Relaxed structures: amorphous Zr63Ni22N10Cu5

A learned potential made each cell by melting and quenching, and DFT then relaxed it at 0 K.

A cell of the glass, with its volume free (Cu5N9Ni22Zr62), relaxed in r2SCAN:
98
Lattice="12.0828 0 0 0 12.0828 0 0 0 12.0828" pbc="T T T"
Zr 5.136 8.972 0.182
Ni 2.625 9.404 0.295
Zr 12.041 5.442 0.447
Zr 10.123 8.103 0.436
Zr 10.927 2.237 0.57
N 11.446 9.909 0.785
Ni 8.187 9.806 0.862
Ni 4.11 3.542 0.983
N 5.053 11.06 1.105
Zr 6.851 3.628 1.214
Zr 0.75 11.592 1.235
Zr 7.231 7.133 1.43
Zr 1.762 2.625 1.456
N 10.66 0.317 1.705
Zr 0.759 8.383 1.778
Zr 4.836 0.996 1.864
Zr 9.502 4.987 1.863
Zr 2.578 5.667 2.033
Zr 8.537 1.016 2.109
Ni 3.975 7.818 2.241
Ni 5.176 5.587 2.362
Zr 6.664 10.5 2.598
Ni 11.832 3.795 2.693
Zr 3.452 10.43 2.728
Zr 10.235 10.368 2.651
Ni 10.408 7.329 2.78
Ni 2.135 0.772 3.095
Ni 8.394 8.416 3.302
Zr 11.524 1.203 3.532
Zr 4.348 3.277 3.538
Ni 6.624 1.819 3.648
Zr 7.012 4.717 3.902
Ni 0.956 10.589 3.867
Zr 0.007 5.966 3.958
Zr 5.717 8.19 4.285
Zr 9.525 3.244 4.497
Zr 2.306 8.132 4.519
Cu 8.303 0.186 4.579
Zr 3.919 5.9 4.741
Zr 1.538 3.469 4.834
Zr 9.044 6.482 5.079
Zr 11.534 8.815 5.115
Ni 10.454 11.106 5.131
Zr 3.277 0.984 5.227
Zr 5.767 11.436 5.158
Zr 8.405 9.604 5.534
Ni 1.825 5.894 6.117
Zr 0.459 11.961 6.067
Zr 6.806 2.232 6.176
Cu 11.457 2.637 6.362
Zr 4.18 3.552 6.507
Zr 3.046 10.293 6.459
Zr 6.368 5.725 6.698
Zr 9.611 0.918 6.778
Cu 3.761 7.484 6.968
N 2.364 0.259 7.123
Ni 10.653 7.433 7.054
Zr 11.885 5.081 7.289
Zr 5.9 9.083 7.306
Zr 1.721 2.271 7.794
Zr 8.882 4.159 7.929
Zr 7.326 11.419 7.917
Zr 1.236 8.034 7.976
Zr 4.351 0.634 8.132
Zr 8.386 7.391 8.074
Zr 10.536 10 8.19
Ni 7.858 1.874 8.501
N 3.736 2.97 8.598
Zr 2.948 5.201 8.648
N 7.247 5.53 8.734
Zr 1.426 11.527 8.943
N 3.232 7.298 9.031
Zr 5.889 3.712 9.189
Zr 11.206 1.734 9.428
Zr 5.506 6.934 9.392
Zr 3.546 9.427 9.424
Cu 9.091 12.054 9.561
Ni 0.684 4.991 9.689
Ni 6.106 0.864 9.827
Zr 11.041 6.934 9.792
Ni 5.733 10.447 9.808
Cu 10.44 4.229 10.515
Zr 7.799 8.946 10.517
Zr 3.18 2.482 10.633
Zr 8.069 5.7 10.783
Zr 8.41 2.299 10.921
Zr 0.402 9.555 10.908
Ni 0.603 3.143 10.98
Zr 2.146 7.111 11.006
Ni 1.006 0.79 11.156
N 6.486 7.261 11.418
Zr 3.541 11.629 11.512
Ni 5.652 2.188 11.689
Ni 2.391 4.684 11.662
N 0.017 7.501 11.723
Zr 10.094 11.393 11.821
Zr 6.786 11.724 11.818
Zr 4.974 5.608 11.857

A cell of the glass, with its volume free (Cu5N11Ni22Zr64), relaxed in r2SCAN:
102
Lattice="12.196 0 0 0 12.196 0 0 0 12.196" pbc="T T T"
Zr 6.571 5.544 0.139
Zr 1.902 1.042 0.333
Zr 0.846 10.081 0.631
Ni 8.725 6.66 0.707
Zr 8.136 1.68 0.753
Zr 9.96 8.891 0.856
Zr 4.8 2.52 1.012
Zr 6.745 9.243 1.018
Ni 3.67 9.833 0.971
Zr 0.739 4.729 1.091
Zr 3.72 5.401 1.601
Ni 4.793 7.661 1.579
Zr 11.038 2.361 1.763
Ni 12.128 7.513 1.803
Ni 8.183 4.28 1.97
N 3.375 1.362 2.097
Ni 0.165 0.088 2.252
Zr 9.341 11.477 2.329
Zr 6.105 12.079 2.331
Zr 10.258 5.416 2.364
N 6.234 2.041 2.577
Zr 2.343 8.16 2.706
Zr 2.792 11.609 2.797
Zr 7.092 6.963 2.893
N 11.944 3.984 3.008
Zr 1.71 2.563 3.089
Zr 5.989 4.225 3.455
Cu 7.625 9.844 3.477
Zr 11.954 9.95 3.454
Zr 8.136 2.062 3.839
Zr 4.893 9.478 3.819
Ni 10.51 0.802 3.94
Cu 4.427 6.796 3.869
Zr 0.385 6.001 4.015
Zr 9.785 8.009 3.957
N 4.785 11.744 4.036
Zr 4.617 1.81 4.302
Zr 3.043 4.647 4.847
Zr 11.133 3.275 4.933
Cu 1.896 9.766 4.901
Zr 8.494 5.263 5.016
Zr 0.289 0.132 5.212
Zr 9.761 10.767 5.398
N 4.952 3.909 5.497
N 8.964 3.198 5.656
Zr 7.191 8.606 5.736
Zr 6.607 11.688 5.685
Ni 10.728 6.111 5.929
Zr 3.526 11.577 5.851
Zr 5.522 5.994 6.127
Zr 2.689 7.567 6.107
Zr 1.696 2.218 6.339
Zr 6.768 3.018 6.375
Zr 11.685 8.519 6.435
Ni 4.743 9.267 6.463
Zr 9.269 1.243 6.695
Ni 4.577 1.157 7.135
Zr 0.664 5.16 7.211
Zr 4.025 3.497 7.611
Ni 7.362 5.604 7.642
Zr 1.531 10.341 7.601
Zr 9.433 4.108 7.692
Zr 8.987 7.525 7.675
Ni 11.571 2.553 7.774
Zr 8.845 10.76 8.142
N 7.98 2.392 8.218
Ni 4.235 11.12 8.328
Ni 3.726 8.566 8.472
Zr 11.631 0.174 8.565
Zr 6.54 0.667 8.623
Ni 11 6.661 8.637
Ni 1.524 3.323 8.776
Zr 6.168 9.548 8.779
Zr 3.685 6.125 8.884
Zr 1.118 7.687 8.851
Zr 2.697 0.9 9.169
Zr 6.73 3.709 9.54
Cu 11.115 4.432 9.517
Ni 6.312 6.396 9.627
Zr 9.251 1.521 9.842
Ni 8.782 5.635 9.814
N 10.009 11.502 9.947
Ni 0.947 5.495 10.116
Zr 11.193 9.551 10.163
Zr 2.68 10.054 10.253
Cu 4.588 2.24 10.437
Ni 0.938 11.729 10.595
Zr 8.087 7.963 10.686
Zr 12.107 2.538 10.817
Ni 4.738 4.92 10.97
N 6.413 9.547 11.022
Zr 2.597 3.923 11.098
Zr 8.17 10.992 11.132
Ni 6.563 1.204 11.212
Zr 4.828 8.01 11.164
Zr 11.077 6.55 11.324
Zr 5.049 11.35 11.407
Zr 9.407 4.117 11.764
N 10.151 2.052 11.874
Zr 10.891 12.174 11.908
Zr 1.829 7.211 11.965
N 11.934 8.351 12.105

A cell of the glass, with its volume free (Cu5N9Ni22Zr62), relaxed in r2SCAN:
98
Lattice="12.0853 0 0 0 12.0853 0 0 0 12.0853" pbc="T T T"
Zr 6.853 5.899 0.001
Ni 8.824 8.186 0.102
Zr 5.176 3.171 0.589
Zr 11.593 3.264 0.598
Zr 0.914 6.591 0.709
Zr 6.457 0.247 0.789
Zr 0.782 9.713 0.798
Zr 9.76 5.832 0.912
Ni 11.289 11.781 0.942
Cu 3.779 0.85 1.027
Cu 2.207 2.962 1.159
Zr 4.628 7.575 1.385
Zr 8.045 3.021 1.697
Zr 3.761 10.392 1.744
Zr 9.119 10.549 1.698
N 8.411 0.709 1.818
Zr 1.303 0.578 2.078
Ni 6.429 10.191 2.301
Zr 2.785 5.156 2.354
Zr 7.468 7.812 2.566
N 1.718 10.387 2.767
Zr 5.801 5.119 2.869
Zr 10.576 7.762 2.943
Zr 10.342 1.295 2.986
Ni 4.898 0.017 3.279
Zr 3.786 2.355 3.406
Ni 1.099 3.024 3.449
Zr 2.058 8.23 3.585
Zr 11.687 10.522 3.586
Zr 7.521 0.135 3.77
Zr 8.94 5.098 3.829
Ni 4.656 7.212 3.763
Zr 0.167 5.389 3.902
N 9.603 11.333 3.888
Zr 6.648 2.911 4.396
N 8.612 7.328 4.368
Zr 2.574 11.324 4.617
Ni 0.471 0.876 4.678
Zr 5.34 9.698 4.675
Zr 8.657 9.512 4.934
Ni 9.058 2.461 4.955
Ni 11.579 8.686 5.222
Zr 3.264 5.414 5.265
Zr 6.689 6.726 5.523
Zr 2.062 2.527 5.841
Ni 3.705 7.933 5.805
Zr 9.96 6.769 5.909
Zr 10.38 12.083 5.859
Zr 4.689 0.596 6.105
Zr 11.13 3.393 6.217
Cu 0.797 10.696 6.585
Zr 7.522 1.301 6.721
Zr 5.33 3.758 6.774
Zr 1.19 7.749 6.793
Cu 1.051 5.088 7.022
Ni 0.181 1.319 7.14
Zr 8.408 4.266 7.187
Ni 5.924 8.429 7.298
Zr 3.549 9.882 7.45
Zr 10.716 9.257 7.705
Zr 6.502 10.793 7.777
Ni 8.967 11.217 7.818
Ni 7.015 6.188 8.089
Zr 4.227 6.67 8.113
N 4.42 11.728 8.19
N 10.262 3.773 8.281
Zr 2.249 0.456 8.37
Zr 10.758 6.008 8.41
Zr 3.057 3.884 8.473
Ni 11.559 11.541 8.522
Zr 9.898 1.431 8.721
N 12.078 7.919 8.731
Zr 8.147 8.289 8.856
Ni 7.543 2.477 8.964
Zr 5.206 1.515 9.057
Zr 0.142 3.321 9.295
Zr 1.19 9.738 9.563
Zr 6.009 4.467 9.662
Zr 1.387 6.484 9.689
Cu 7.4 0.056 10.049
Ni 5.804 7.386 10.182
Zr 9.254 3.897 10.415
Ni 8.807 6.362 10.382
Zr 9.656 10.632 10.399
Zr 4.296 11.139 10.401
N 10.794 2.264 10.705
Zr 0.105 0.548 10.821
Zr 10.974 8.032 10.763
Zr 2.837 2.029 10.955
Ni 11.321 5.435 10.981
Zr 3.33 8.373 11.073
Ni 7.075 2.39 11.252
Ni 1.466 4.32 11.287
Zr 3.738 5.374 11.331
N 1.098 8.201 11.276
Zr 6.77 9.412 11.689
Ni 2.242 11.447 11.659
Zr 9.321 1.128 11.909

A cell of the glass, with its volume free (Cu5N11Ni22Zr64), relaxed in r2SCAN:
102
Lattice="12.1961 0 0 0 12.1961 0 0 0 12.1961" pbc="T T T"
Ni 6.961 3.347 0.103
Ni 12.129 6.31 0.203
Zr 3.682 12.023 0.491
Cu 7.314 11.208 0.749
Ni 2.171 5.942 0.818
Zr 2.42 9.167 0.859
Ni 8.526 5.216 1.005
Zr 3.712 3.807 1.203
Ni 10.978 8.41 1.233
Zr 6.156 1.338 1.437
Zr 9.938 10.737 1.479
Zr 11.338 1.333 1.729
Zr 4.093 7.02 1.835
Zr 7.856 8.397 1.925
Zr 8.76 3.003 2.083
Ni 2.136 1.772 2.19
Zr 0.854 4.138 2.201
N 3.114 10.747 2.246
Zr 0.883 11.155 2.337
Ni 8.578 0.556 2.396
Zr 5.293 10.17 2.438
Zr 10.341 6.004 2.583
Zr 0.834 7.387 2.621
Zr 6.095 4.421 2.763
Ni 7.789 6.195 3.234
Zr 3.804 0.262 3.5
Ni 10.982 3.487 3.535
Ni 4.106 2.944 3.586
Ni 10.77 11.569 3.718
N 6.707 9.292 3.924
Zr 5.455 7.467 4.026
Zr 10.573 8.818 3.973
Zr 2.757 9.359 3.989
Zr 8.073 10.959 4.177
Zr 2.759 5.263 4.282
Zr 0.879 1.591 4.405
Ni 0.041 5.674 4.401
Zr 9.853 1.519 4.694
Zr 8.495 4.385 4.897
Zr 6.613 1.919 4.961
Zr 7.922 8.019 5.399
Cu 2.525 11.593 5.505
Zr 5.293 10.217 5.562
Zr 0.049 10.778 5.59
Cu 10.138 6.521 5.728
Zr 5.516 4.888 5.795
Zr 3.518 2.159 5.868
Ni 9.816 10.053 6.213
Ni 8.611 0.032 6.425
Zr 3.584 7.427 6.387
Zr 0.316 7.46 6.425
Zr 11.08 4.087 6.453
N 7.155 3.59 6.559
Cu 0.872 2.568 6.824
Ni 6.19 0.157 6.886
Cu 11.144 1.049 6.898
Ni 2.571 9.609 7.019
Ni 6.126 7.589 7.082
Ni 1.187 0.249 7.281
Zr 2.142 4.849 7.402
Zr 8.591 2.372 7.631
Zr 8.281 5.388 7.695
Zr 7.515 10.218 7.795
Zr 3.759 11.91 7.833
Zr 5.452 2.786 7.959
N 10.053 3.934 8.409
Zr 9.992 8.388 8.388
Zr 0.447 10.116 8.433
N 12.07 7.821 8.666
Zr 9.956 11.723 8.713
Zr 4.817 9.178 8.774
Zr 2.365 2.206 8.901
Zr 4.748 5.716 8.876
Zr 1.967 7.453 9.013
N 3.588 3.922 9.127
Zr 11.388 5.71 9.156
N 9.253 6.444 9.436
Zr 11.39 2.349 9.514
Zr 7.291 7.514 9.642
Ni 1.385 0.127 9.717
N 6.651 9.81 9.838
N 10.842 10.101 9.818
Ni 6.646 4.633 9.95
Ni 7.269 2.25 9.998
Ni 3.886 0.519 10.219
Zr 6.368 12.049 10.151
Zr 8.941 4.193 10.395
Zr 2.606 10.271 10.499
Zr 2.002 4.693 10.676
Zr 4.781 2.909 10.827
Zr 12.014 8.527 10.949
Zr 8.806 9.908 10.878
Zr 3.791 7.207 11.143
Zr 11.73 11.636 11.316
Zr 9.162 1.161 11.615
Zr 9.566 6.948 11.628
N 11.44 1.643 11.717
N 7.622 7.963 11.829
Zr 5.761 9.236 11.815
Zr 1.44 1.951 11.904
Zr 11.108 3.875 12.194
Zr 6.385 6.017 12.182

A cell of the glass, with its volume free (Cu5N9Ni22Zr62), relaxed in r2SCAN:
98
Lattice="12.1014 0 0 0 12.1014 0 0 0 12.1014" pbc="T T T"
Zr 10.162 1.284 0.133
Zr 1.215 2.819 0.179
Zr 8.395 3.888 0.249
Ni 1.87 5.429 0.437
Zr 0.109 7.823 0.369
Ni 2.339 9.628 0.423
Zr 7.532 11.102 0.398
N 6.225 3.368 0.537
N 0.405 0.872 0.654
Zr 2.642 0.152 0.83
Zr 4.058 3.069 0.865
N 9.731 11.212 0.908
Zr 11.89 11.006 1.214
Zr 11.339 4.745 1.267
Zr 6.745 1.455 1.527
Ni 4.062 5.663 1.527
Zr 5.981 7.684 2.02
Ni 10.682 7.346 2.141
Zr 2.91 7.884 2.208
Zr 9.15 9.359 2.205
Zr 4.765 10.505 2.281
Zr 8.575 6.113 2.415
Zr 6.271 4.35 2.525
Zr 0.228 1.836 2.748
Ni 1.97 10.134 2.794
Zr 9.468 0.223 2.883
Ni 4.641 0.863 2.892
Zr 1.874 4.928 2.945
N 11.899 3.99 3.297
Zr 9.581 3.238 3.365
Zr 12.087 8.746 3.633
N 6.703 6.256 3.721
Ni 11.927 11.288 3.811
Cu 6.707 1.925 4.046
Zr 7.049 11.137 3.989
Zr 2.434 12.085 4.235
Zr 11.028 5.822 4.291
Zr 4.127 2.857 4.363
Zr 4.634 6.124 4.402
Ni 9.562 7.868 4.453
Zr 4.037 9.164 4.953
Zr 7.167 7.976 5.132
Zr 7.741 4.882 5.243
Zr 0.652 3.737 5.349
Zr 9.799 10.39 5.341
Zr 1.768 6.852 5.625
Zr 8.47 1.361 5.837
Zr 5.137 0.013 5.919
Zr 11.707 0.767 5.897
Ni 2.33 1.876 5.877
Ni 10.308 3.22 5.976
Ni 6.079 3.084 6.138
Zr 1.117 9.727 6.082
Ni 11.252 8.043 6.2
Ni 5.037 7.164 6.739
Zr 3.41 4.82 6.89
Cu 5.965 9.637 6.942
N 9.834 12.062 6.874
Zr 10.7 5.171 7.424
Ni 7.844 6.206 7.36
Zr 4.246 2.129 7.648
Cu 8.428 3.592 7.59
Zr 8.104 11.132 7.819
Zr 2.217 11.839 7.751
Zr 9.266 8.27 7.901
Cu 6.92 1.571 8.047
Zr 0.961 2.594 8.102
Ni 1.165 5.204 8.071
Zr 3.43 8.75 8.13
Zr 11.231 10.718 8.09
N 0.059 0.621 8.17
Zr 6.088 4.653 8.397
Zr 0.42 7.508 8.465
Zr 10.007 1.498 8.638
Zr 6.302 7.881 8.959
Ni 4.238 6.383 9.079
Zr 5.379 11.535 9.185
Zr 8.75 5.678 9.822
Zr 2.734 4.431 10.027
Ni 7.963 0.317 10.147
Cu 7.384 9.941 10.123
N 1.27 2.658 10.189
Ni 10.637 7.932 10.164
Zr 3.291 1.575 10.306
Zr 11.369 3.831 10.303
N 7.134 4.39 10.32
Zr 1.129 9.675 10.297
Zr 0.392 0.552 10.409
Ni 3.099 11.181 10.407
Zr 6.435 2.342 10.628
Ni 0.336 6.073 10.632
Zr 10.015 10.346 10.867
Zr 2.841 7.22 11.082
Zr 4.753 9.51 11.518
Zr 5.717 5.482 11.558
Zr 7.993 7.868 11.829
Ni 5.073 0.147 11.916
Ni 10.054 6.326 11.896

A cell of the glass, with its volume free (Cu5N11Ni22Zr64), relaxed in r2SCAN:
102
Lattice="12.186 0 0 0 12.186 0 0 0 12.186" pbc="T T T"
N 0.601 7.443 0.023
Ni 5.06 11.458 0.066
Zr 7.865 4.623 0.203
Zr 10.123 0.004 0.282
Zr 0.691 1.787 0.297
Zr 10.425 3.496 0.534
Zr 7.45 10.896 0.661
Zr 3.001 3.747 0.804
Zr 2.622 7.832 0.887
N 2.756 1.51 1.107
Cu 5.546 3.784 1.134
Zr 2.592 11.459 1.155
N 11.36 5.428 1.297
Zr 7.863 1.738 1.732
Zr 7.17 7.334 1.818
Zr 4.756 1.363 1.941
Zr 12.128 7.391 2.233
Zr 9.598 8.98 2.216
Zr 4.945 9.451 2.231
N 8.787 3.596 2.263
Zr 0.656 4.421 2.674
Zr 4.495 6.219 2.704
Zr 11.881 11.382 2.652
Zr 9.78 5.503 2.752
Zr 10.774 2.052 2.941
N 3.487 8.117 3.177
Zr 1.866 1.424 3.258
Ni 3.756 3.898 3.35
Zr 6.902 4.499 3.303
Zr 1.9 9.534 3.38
Ni 7.349 9.513 3.671
N 10.533 7.586 3.753
Zr 9.2 11.758 3.902
Cu 3.708 11.64 4.024
Zr 6.324 11.87 3.981
Cu 6.268 7.231 4.41
Zr 2.256 6.653 4.454
Ni 11.652 3.467 4.767
Zr 8.442 2.524 4.895
Zr 5.089 2.355 4.981
Zr 8.779 7.346 4.96
Zr 11.091 9.529 4.952
Zr 11.639 6.228 5.246
Zr 2.121 3.588 5.279
Ni 9.563 4.723 5.339
Zr 4.297 8.685 5.468
Zr 11.592 0.742 5.662
Ni 7.233 5.16 5.67
Zr 1.763 11.044 5.914
Ni 2.766 1.139 5.97
Zr 4.676 5.431 5.993
N 9.906 11.386 6.023
Ni 6.781 1.015 6.341
Zr 7.988 10.247 6.333
N 3.127 7.104 6.491
Zr 1.278 8.384 6.985
Zr 4.775 11.725 7.004
Zr 10.798 3.498 7.197
Zr 6.889 7.402 7.192
Ni 9.747 8.367 7.151
Ni 0.976 2.455 7.313
Ni 9.003 5.844 7.437
Zr 1.863 5.489 7.529
Zr 8.943 0.786 7.55
Zr 10.987 10.661 7.823
Zr 3.919 2.832 7.874
Zr 7.504 3.679 7.881
Ni 3.218 9.983 8.059
Zr 11.141 6.68 8.366
Ni 5.836 9.555 8.377
Zr 1.792 0.335 8.472
Zr 4.09 7.535 8.488
Ni 5.94 1.577 8.643
Ni 5.079 5.243 8.581
N 9.465 2.573 8.7
Cu 1.045 9.977 9.236
Zr 8.521 9.185 9.395
Zr 11.173 1.514 9.75
Zr 1.435 3.219 9.716
Ni 11.166 8.789 9.715
Zr 7.263 6.238 9.85
Zr 6.384 11.697 9.788
Zr 10.033 4.379 9.987
Ni 9.058 11.66 9.992
Cu 3.117 5.191 10.14
Zr 1.398 7.452 10.14
N 7.735 4.129 10.179
Ni 11.33 11.167 10.299
Zr 8.237 1.964 10.549
Zr 5.552 3.624 10.473
Zr 3.277 10.181 10.671
Ni 1.256 11.977 10.924
N 11.863 3.299 11.004
Zr 3.555 1.221 11.055
Zr 5.907 8.934 11.135
Ni 9.76 9.714 11.602
Ni 8.081 7.935 11.805
Ni 6.119 1.495 11.938
Zr 0.628 5.168 11.878
Zr 4.936 6.274 11.88
Zr 10.493 6.965 11.865
Zr 0.225 9.644 12.057
